Relaxed structures: I4/mcm Ta2Si(101) on Cmce FeSi2(110)

2 cells of Ta2Si(101) on 1 of FeSi2(110), with [010] along [1-10]; the film is strained by +1.3% and −2.7% in the plane and +0.5% along its normal. The learned potential PET-MAD placed the film on the substrate, for up to three pairs of terminations. DFT then relaxed up to 6 Å on each side of the interface, with the rest of the substrate held and the rest of the film rigid, and the same atoms of each slab alone.

The interface (32 Fe, 76 Si and 24 Ta atoms), relaxed in r2SCAN+rVV10:
132
Lattice="6.2298 0 0 0 7.7428 0 0 0 48" pbc="T T F"
Si 4.795 2.154 6.822
Si 1.731 3.487 6.859
Si 2.007 7.396 7.02
Si 5.178 5.646 7.148
Fe 0.629 1.52 7.415
Fe 4.267 0.039 7.54
Fe 3.741 3.915 7.887
Fe 1.194 5.393 8.007
Si 2.834 1.769 8.14
Si 6.019 3.582 8.321
Si 0.032 7.351 8.558
Si 3.282 6.026 8.676
Si 0.871 1.771 9.688
Si 4.133 0.38 9.789
Si 4.336 4.256 10.065
Si 1.305 5.977 10.209
Fe 2.971 2.411 10.386
Fe 0.382 3.868 10.532
Fe 6.109 7.742 10.906
Fe 3.514 6.281 11.05
Si 5.197 2.113 11.176
Si 2.148 0.374 11.327
Si 2.365 4.253 11.622
Si 5.621 5.629 11.704
Si 3.246 2.114 12.699
Si 0.268 3.487 12.796
Si 0.492 7.358 13.08
Si 3.668 5.629 13.237
Fe 5.35 1.452 13.37
Fe 2.763 0 13.513
Fe 2.25 3.871 13.916
Fe 5.892 5.323 14.059
Si 1.344 1.758 14.192
Si 4.521 3.487 14.349
Si 4.744 7.358 14.633
Si 1.767 5.985 14.73
Si 5.622 1.758 15.725
Si 2.644 0.385 15.822
Si 2.868 4.256 16.106
Si 6.045 5.985 16.263
Fe 1.497 2.42 16.396
Fe 5.139 3.871 16.539
Fe 4.626 0 16.942
Fe 2.038 6.291 17.085
Si 3.72 2.114 17.218
Si 0.667 0.385 17.375
Si 0.89 4.256 17.659
Si 4.143 5.629 17.756
Si 1.768 2.114 18.751
Si 5.02 3.487 18.848
Si 5.244 7.358 19.133
Si 2.191 5.629 19.289
Fe 3.873 1.452 19.422
Fe 1.285 0 19.565
Fe 0.772 3.871 19.968
Fe 4.414 5.323 20.111
Si 6.096 1.758 20.244
Si 3.043 3.487 20.401
Si 3.267 7.358 20.685
Si 0.289 5.985 20.782
Si 4.144 1.758 21.777
Si 1.167 0.385 21.874
Si 1.39 4.256 22.158
Si 4.567 5.985 22.315
Fe 0.019 2.42 22.448
Fe 3.661 3.871 22.591
Fe 3.148 0 22.994
Fe 0.56 6.291 23.137
Si 2.242 2.114 23.27
Si 5.419 0.385 23.427
Si 5.643 4.256 23.711
Si 2.665 5.629 23.808
Si 0.301 2.12 24.792
Si 3.543 3.505 24.899
Si 3.757 7.356 25.177
Si 0.712 5.624 25.344
Fe 2.399 1.448 25.476
Fe 6.034 7.739 25.6
Fe 5.541 3.889 26.029
Si 4.622 1.767 26.244
Fe 2.927 5.324 26.193
Si 1.59 3.44 26.485
Si 5.012 6.003 26.841
Si 1.769 7.362 26.757
Si 5.844 0.327 27.878
Si 2.782 1.654 27.86
Si 6.211 4.334 28.2
Fe 4.832 2.459 28.38
Si 3.041 6.054 28.408
Fe 2.173 3.807 28.7
Si 0.751 1.997 29.02
Fe 1.591 7.653 29.111
Fe 5.324 6.364 29.231
Si 4.208 4.306 29.528
Si 4.468 1.087 30.086
Si 1.123 5.456 30.131
Si 2.055 1.443 31.134
Ta 6.159 3.037 31.07
Ta 3.135 6.83 31.07
Si 5.171 5.361 31.405
Ta 0.018 7.646 31.583
Ta 2.998 3.8 31.721
Ta 4.128 1.405 32.894
Ta 1.031 5.306 32.965
Si 5.115 3.776 33.319
Si 2.027 7.666 33.268
Ta 1.024 2.251 33.575
Ta 4.138 6.156 33.637
Ta 3.036 3.731 34.932
Ta 6.183 7.616 34.907
Si 5.167 2.223 35.224
Si 2.054 6.106 35.249
Ta 3.069 0.714 35.556
Ta 6.191 4.57 35.588
Ta 1.028 2.179 36.84
Ta 4.143 6.051 36.84
Si 5.14 0.677 37.203
Si 2.025 4.549 37.203
Ta 4.151 3.06 37.564
Ta 1.036 6.931 37.564
Ta 3.056 0.649 38.811
Ta 6.171 4.52 38.811
Si 2.049 2.979 39.118
Si 5.164 6.851 39.118
Ta 6.143 1.512 39.507
Ta 3.028 5.383 39.507
Ta 4.136 3.024 40.653
Ta 1.021 6.895 40.653
Ta 4.098 0.096 41.216
Ta 0.983 3.967 41.216
Si 1.986 1.529 41.301
Si 5.101 5.401 41.301

The slab of Cmce FeSi2(110) alone (32 Fe and 64 Si atoms), relaxed in r2SCAN+rVV10:
96
Lattice="6.2298 0 0 0 7.7428 0 0 0 36" pbc="T T F"
Si 4.795 2.154 6.57
Si 1.731 3.487 6.607
Si 2.007 7.396 6.768
Si 5.178 5.646 6.896
Fe 0.629 1.52 7.163
Fe 4.267 0.039 7.288
Fe 3.741 3.915 7.635
Fe 1.194 5.393 7.755
Si 2.834 1.769 7.889
Si 6.019 3.582 8.069
Si 0.032 7.351 8.306
Si 3.282 6.026 8.424
Si 0.871 1.771 9.436
Si 4.133 0.38 9.537
Si 4.336 4.256 9.813
Si 1.305 5.977 9.957
Fe 2.971 2.411 10.134
Fe 0.382 3.868 10.28
Fe 6.109 7.742 10.654
Fe 3.514 6.281 10.798
Si 5.197 2.113 10.924
Si 2.148 0.374 11.075
Si 2.365 4.253 11.371
Si 5.621 5.629 11.453
Si 3.246 2.114 12.447
Si 0.268 3.487 12.544
Si 0.492 7.358 12.829
Si 3.668 5.629 12.985
Fe 5.35 1.452 13.118
Fe 2.763 0 13.261
Fe 2.25 3.871 13.664
Fe 5.892 5.323 13.808
Si 1.344 1.758 13.94
Si 4.521 3.487 14.097
Si 4.744 7.358 14.381
Si 1.767 5.985 14.479
Si 5.622 1.758 15.473
Si 2.644 0.385 15.57
Si 2.868 4.256 15.855
Si 6.045 5.985 16.011
Fe 1.497 2.42 16.144
Fe 5.139 3.871 16.287
Fe 4.626 0 16.69
Fe 2.038 6.291 16.834
Si 3.72 2.114 16.966
Si 0.667 0.385 17.123
Si 0.89 4.256 17.407
Si 4.143 5.629 17.505
Si 1.768 2.114 18.499
Si 5.02 3.487 18.596
Si 5.244 7.358 18.881
Si 2.191 5.629 19.037
Fe 3.873 1.452 19.17
Fe 1.285 0 19.313
Fe 0.772 3.871 19.716
Fe 4.414 5.323 19.86
Si 6.096 1.758 19.992
Si 3.043 3.487 20.149
Si 3.267 7.358 20.433
Si 0.289 5.985 20.53
Si 4.144 1.758 21.525
Si 1.167 0.385 21.622
Si 1.39 4.256 21.907
Si 4.567 5.985 22.063
Fe 0.019 2.42 22.196
Fe 3.661 3.871 22.339
Fe 3.148 0 22.742
Fe 0.56 6.291 22.886
Si 2.242 2.114 23.018
Si 5.419 0.385 23.175
Si 5.643 4.256 23.459
Si 2.665 5.629 23.556
Si 0.286 2.116 24.552
Si 3.544 3.489 24.646
Si 3.769 7.362 24.936
Si 0.713 5.627 25.093
Fe 2.394 1.455 25.213
Fe 6.036 0.002 25.369
Fe 5.525 3.877 25.766
Fe 2.94 5.328 25.916
Si 4.611 1.756 26.052
Si 1.575 3.479 26.207
Si 1.786 7.361 26.473
Si 5.045 5.986 26.59
Si 2.638 1.727 27.584
Si 5.891 0.405 27.706
Si 6.154 4.173 27.957
Si 3.101 5.999 28.143
Fe 4.736 2.382 28.242
Fe 2.194 3.837 28.393
Fe 1.642 7.7 28.736
Fe 5.319 6.271 28.896
Si 0.717 2.103 29.083
Si 3.913 0.397 29.226
Si 4.215 4.279 29.382
Si 1.152 5.574 29.434

The strained slab of I4/mcm Ta2Si(101) alone (12 Si and 24 Ta atoms), relaxed in r2SCAN+rVV10:
36
Lattice="6.2298 0 0 0 7.7428 0 0 0 24" pbc="T T F"
Si 2.049 1.471 6.923
Si 5.164 5.342 6.923
Ta 6.142 2.89 6.983
Ta 3.027 6.761 6.983
Ta 3.04 3.831 7.51
Ta 6.155 7.702 7.51
Ta 4.121 1.448 8.677
Ta 1.006 5.319 8.677
Si 5.097 3.845 9.084
Si 1.982 7.716 9.084
Ta 0.984 2.317 9.374
Ta 4.099 6.189 9.374
Ta 3.029 3.756 10.693
Ta 6.144 7.628 10.693
Si 5.148 2.254 11
Si 2.034 6.125 11
Ta 3.057 0.731 11.355
Ta 6.172 4.603 11.355
Ta 1.023 2.223 12.613
Ta 4.138 6.094 12.613
Si 5.135 0.721 12.975
Si 2.021 4.592 12.975
Ta 4.147 3.103 13.336
Ta 1.032 6.975 13.336
Ta 3.052 0.692 14.584
Ta 6.167 4.564 14.584
Si 2.045 3.023 14.89
Si 5.16 6.894 14.89
Ta 6.139 1.555 15.279
Ta 3.024 5.427 15.279
Ta 4.132 3.068 16.425
Ta 1.017 6.939 16.425
Ta 4.093 0.139 16.988
Ta 0.979 4.01 16.988
Si 1.982 1.573 17.073
Si 5.097 5.444 17.073
